Relaxed structures: P212121 BaSiO3(001) on R-3m KHoS2(10-14)

4 cells of BaSiO3(001) on 3 of KHoS2(10-14), with [100] along [3-2-1-1]; the film is strained by +4.2% and −2.7% in the plane and −0.1% along its normal. The learned potential PET-MAD placed the film on the substrate, for up to three pairs of terminations. DFT then relaxed up to 6 Å on each side of the interface, with the rest of the substrate held and the rest of the film rigid, and the same atoms of each slab alone.

The interface (24 Ba, 21 Ho, 21 K, 72 O, 42 S and 24 Si atoms), relaxed in r2SCAN+rVV10:
204
Lattice="3.9996 8.6145 0 -7.9991 8.6145 0 0 0 50.4" pbc="T T F"
S -5.997 8.479 6.747
S -1.997 8.479 6.747
S 2.002 8.479 6.747
K -3.994 6.004 6.751
K 0.006 6.004 6.751
K -3.994 14.619 6.751
Ho 0 1.606 7.135
S -1.998 3.525 7.101
Ho -3.999 10.221 7.135
Ho 0 10.221 7.135
S -5.998 12.139 7.101
S -1.998 12.139 7.101
S 0.001 1.725 9.782
S -3.999 10.339 9.782
S 0.001 10.339 9.782
Ho -2 3.644 9.852
K -5.997 7.886 9.854
K -1.998 7.886 9.854
K 2.002 7.886 9.854
Ho -6 12.259 9.852
Ho -2 12.259 9.852
S -4 5.494 10.03
S 0 5.494 10.03
S -4 14.109 10.03
S -2 3.63 12.631
S -5.999 12.245 12.631
S -2 12.245 12.631
K 0 1.187 12.815
Ho -4 5.494 12.815
Ho 0 5.494 12.815
K -4 9.801 12.815
K 0 9.801 12.815
Ho -4 14.109 12.815
S -5.999 7.358 12.999
S -2 7.358 12.999
S 2 7.358 12.999
S -4 5.487 15.555
S 0 5.487 15.555
S -4 14.101 15.555
K -2 3.044 15.739
Ho -5.999 7.351 15.739
Ho -2 7.351 15.739
Ho 2 7.351 15.739
K -5.999 11.658 15.739
K -2 11.658 15.739
S 0 0.601 15.922
S -4 9.215 15.922
S 0 9.215 15.922
S -5.999 7.344 18.479
S -2 7.344 18.479
S 2 7.344 18.479
Ho 0 0.593 18.663
K -4 4.901 18.663
K 0 4.901 18.663
Ho -4 9.208 18.663
Ho 0 9.208 18.663
K -4 13.515 18.663
S -2 2.458 18.846
S -5.999 11.072 18.846
S -2 11.072 18.846
S -0.055 0.567 21.43
S -3.935 9.22 21.401
K -5.97 6.835 21.545
S -0.019 9.235 21.453
S -4.049 12.955 21.536
Ho -2.022 2.491 21.619
K -1.931 6.732 21.63
K 1.897 6.778 21.638
Ho -6.038 10.973 21.58
Ho -1.945 11.121 21.566
S 0.027 4.232 21.846
S -3.984 4.386 21.758
Ho -4.05 13.112 24.05
S -5.823 10.972 24.318
S -2.031 11.36 24.343
S -2.149 2.511 24.404
K -3.651 8.774 24.469
Ho 0.099 4.077 24.645
Ho -4.065 4.657 24.597
S -2.169 14.987 24.595
K 3.724 8.565 24.691
K -0.082 8.739 24.704
S 1.931 5.994 24.833
S -1.817 6.149 24.77
O -4.38 4.953 26.734
O 0.253 3.544 26.876
O 2.6 8.165 27.189
O -3.011 9.848 27.236
Ba -5.422 8.568 27.441
Ba -3.187 12.599 27.414
Ba -0.307 6.268 27.536
Ba 1.727 10.554 27.486
O -0.425 8.95 27.737
O -5.388 11.25 28.049
Si 1.056 2.973 28.153
Si -3.785 4.772 28.199
Si -1.94 9.202 28.209
O -3.263 15.299 28.157
O -2.209 4.561 28.336
Si 3.228 7.228 28.296
O 0.338 1.524 28.63
O 2.261 5.908 28.66
O -2.505 7.689 28.659
O -0.54 11.976 28.691
O -4.262 5.887 29.332
O 0.831 3.926 29.501
O -1.882 10.005 29.697
O 3.202 8.038 29.786
Si -3.514 7.279 29.908
O -4.731 8.32 30.018
Si -0.313 0.991 30.084
Si 1.59 5.309 30.064
Si -1.365 11.552 30.059
O -2.671 12.47 30.181
O -1.666 1.806 30.353
O 0.361 6.225 30.527
Ba 0.3 8.749 30.926
Ba -4.831 10.854 30.876
Ba -2.779 15.053 30.862
Ba -1.823 4.396 30.978
O -2.679 6.974 31.231
O -5.313 13.592 31.181
O -7.225 9.572 31.253
O -0.363 11.48 31.301
O -0.693 4.036 33.266
O -5.693 6.19 33.266
O 1.306 8.344 33.266
O -3.693 10.497 33.266
Ba -0.172 1.262 33.636
Ba 1.828 5.57 33.636
Ba -3.172 7.723 33.636
Ba -1.172 12.03 33.636
O -3.07 5 34.179
O -1.07 9.307 34.179
O -6.07 11.461 34.179
O -4.07 15.768 34.179
Si -1.528 4.692 34.458
Si 0.472 8.999 34.458
Si -4.528 11.152 34.458
Si -2.528 15.46 34.458
O -0.792 6.145 34.859
O -5.791 8.298 34.859
O 1.208 10.452 34.859
O -3.791 12.606 34.859
O -1.434 3.83 35.885
O 0.566 8.137 35.885
O -4.434 10.291 35.885
O -2.434 14.598 35.885
Si -2.031 2.312 36.271
Si -0.031 6.619 36.271
Si -5.031 8.773 36.271
Si -3.031 13.08 36.271
O -0.725 1.424 36.505
O 1.275 5.731 36.505
O -3.724 7.884 36.505
O -1.725 12.192 36.505
Ba 1.406 3.15 37.124
Ba -3.593 5.304 37.124
Ba 3.406 7.457 37.124
Ba -1.594 9.611 37.124
O -1.072 6.735 37.472
O -6.072 8.888 37.472
O 0.927 11.042 37.472
O -4.072 13.195 37.472
O 0.438 3.521 39.48
O -4.561 5.675 39.48
O 2.438 7.829 39.48
O -2.562 9.982 39.48
Ba -0.205 6.204 39.882
Ba -5.205 8.357 39.882
Ba 1.795 10.511 39.882
Ba -3.205 12.665 39.882
O -2.274 4.596 40.556
O -0.274 8.904 40.556
O -5.274 11.057 40.556
O -3.274 15.365 40.556
Si 1.168 2.818 40.712
Si -3.831 4.972 40.712
Si 3.168 7.125 40.712
Si -1.831 9.279 40.712
O 0.366 1.391 41.042
O 2.366 5.698 41.042
O -2.634 7.852 41.042
O -0.634 12.159 41.042
O 1.033 3.7 42.122
O -3.966 5.854 42.122
O 3.033 8.007 42.122
O -1.967 10.161 42.122
Si -0.302 0.902 42.52
Si 1.698 5.21 42.52
Si -3.302 7.363 42.52
Si -1.302 11.67 42.52
O -1.592 1.815 42.766
O 0.408 6.122 42.766
O -4.592 8.276 42.766
O -2.592 12.583 42.766
Ba -1.804 4.364 43.293
Ba 0.196 8.671 43.293
Ba -4.803 10.824 43.293
Ba -2.804 15.132 43.293
O -2.164 7.167 43.6
O -7.164 9.321 43.6
O -0.164 11.474 43.6
O -5.164 13.628 43.6

The strained slab of P212121 BaSiO3(001) alone (24 Ba, 72 O and 24 Si atoms), relaxed in r2SCAN+rVV10:
120
Lattice="3.9996 8.6145 0 -7.9991 8.6145 0 0 0 30.24" pbc="T T F"
O 0.287 3.532 6.886
O -4.714 5.685 6.886
O 2.283 7.837 6.886
O -2.714 9.992 6.886
Ba -0.192 6.186 7.237
Ba -5.192 8.34 7.238
Ba 1.807 10.493 7.238
Ba -3.192 12.647 7.238
O -2.294 4.6 7.763
O -0.294 8.909 7.764
O -5.293 11.061 7.766
O -3.294 15.37 7.763
Si 1.159 2.807 7.988
Si -3.84 4.961 7.987
Si 3.158 7.114 7.987
Si -1.841 9.269 7.987
O 0.426 1.328 8.378
O 2.428 5.635 8.379
O -2.572 7.79 8.378
O -0.572 12.097 8.378
O 1.093 3.633 9.46
O -3.904 5.786 9.459
O 3.094 7.94 9.459
O -1.907 10.094 9.459
Si -0.332 0.86 9.79
Si 1.668 5.168 9.79
Si -3.331 7.321 9.79
Si -1.331 11.629 9.79
O 0.352 6.078 9.952
O -4.647 8.23 9.953
O 2.352 10.384 9.953
O -2.647 12.539 9.953
Ba -1.783 4.334 10.644
Ba 0.215 8.641 10.644
Ba -4.783 10.795 10.644
Ba -2.784 15.103 10.644
O -2.301 7.22 11.007
O -7.301 9.373 11.007
O -0.302 11.527 11.007
O -5.302 13.68 11.007
O -0.704 4.025 13.013
O -5.703 6.178 13.013
O 1.296 8.332 13.013
O -3.704 10.486 13.013
Ba -0.183 1.251 13.383
Ba 1.817 5.558 13.383
Ba -3.182 7.712 13.383
Ba -1.183 12.019 13.383
O -3.08 4.988 13.926
O -1.081 9.295 13.926
O -6.08 11.449 13.926
O -4.08 15.756 13.926
Si -1.538 4.68 14.205
Si 0.461 8.987 14.205
Si -4.538 11.141 14.205
Si -2.538 15.448 14.205
O -0.802 6.133 14.606
O -5.802 8.287 14.606
O 1.198 10.441 14.606
O -3.802 12.594 14.606
O -1.445 3.818 15.632
O 0.555 8.126 15.632
O -4.444 10.279 15.632
O -2.445 14.586 15.632
Si -2.042 2.3 16.018
Si -0.042 6.608 16.018
Si -5.042 8.761 16.018
Si -3.042 13.068 16.018
O -0.735 1.412 16.253
O 1.264 5.719 16.253
O -3.735 7.873 16.253
O -1.735 12.18 16.253
Ba 1.395 3.139 16.872
Ba -3.604 5.292 16.872
Ba 3.395 7.446 16.872
Ba -1.604 9.599 16.872
O -1.083 6.723 17.219
O -6.082 8.877 17.219
O 0.917 11.03 17.219
O -4.082 13.184 17.219
O 0.428 3.51 19.228
O -4.572 5.663 19.228
O 2.427 7.817 19.228
O -2.572 9.971 19.228
Ba -0.216 6.192 19.629
Ba -5.215 8.346 19.629
Ba 1.784 10.499 19.629
Ba -3.216 12.653 19.629
O -2.285 4.585 20.304
O -0.285 8.892 20.304
O -5.284 11.046 20.304
O -3.284 15.353 20.304
Si 1.158 2.807 20.459
Si -3.842 4.96 20.459
Si 3.157 7.114 20.459
Si -1.842 9.267 20.459
O 0.355 1.379 20.79
O 2.355 5.687 20.79
O -2.644 7.84 20.79
O -0.645 12.147 20.79
O 1.022 3.688 21.87
O -3.977 5.842 21.87
O 3.022 7.996 21.87
O -1.977 10.149 21.87
Si -0.313 0.891 22.267
Si 1.687 5.198 22.267
Si -3.312 7.352 22.267
Si -1.313 11.659 22.267
O -1.603 1.804 22.513
O 0.397 6.111 22.513
O -4.602 8.265 22.513
O -2.603 12.572 22.513
Ba -1.814 4.352 23.041
Ba 0.185 8.659 23.041
Ba -4.814 10.813 23.041
Ba -2.814 15.12 23.041
O -2.175 7.156 23.347
O -7.174 9.309 23.347
O -0.175 11.463 23.347
O -5.175 13.616 23.347
